Relaxed structures: F-43m SiGe(110) on P4mm BaTiO3(110)

1 cell of SiGe(110) on 1 of BaTiO3(110), with [1-10] along [001]; the film is strained by +3.2% and +1.7% in the plane and −1.2% along its normal. The learned potential PET-MAD placed the film on the substrate, for up to three pairs of terminations. DFT then relaxed up to 6 Å on each side of the interface, with the rest of the substrate held and the rest of the film rigid, and the same atoms of each slab alone.

The strained slab of F-43m SiGe(110) alone (Ge12H2Si12), relaxed in r2SCAN+rVV10:
26
Lattice="4.0379 0 0 0 5.6231 0 0 0 35.84" pbc="T T F"
Ge 3.933 3.808 6.586
Si 1.914 2.663 7.306
Ge 1.914 0.783 8.714
Si 3.933 5.059 8.682
Si 1.915 2.294 10.649
Ge 3.934 3.676 10.648
Ge 1.914 0.852 12.596
Si 3.934 5.099 12.597
Si 1.915 2.287 14.529
Ge 3.933 3.663 14.529
Ge 1.914 0.852 16.461
Si 3.934 5.099 16.462
Si 1.915 2.287 18.394
Ge 3.933 3.663 18.394
Ge 1.914 0.852 20.326
Si 3.934 5.099 20.327
Si 1.915 2.287 22.26
Ge 3.933 3.663 22.259
Ge 1.919 0.854 24.19
Si 3.937 5.098 24.193
Si 1.923 2.291 26.125
Ge 3.942 3.655 26.118
Ge 1.923 0.814 28
Si 3.943 5.116 28.012
H 1.925 1.661 29.284
H 3.944 4.287 29.256
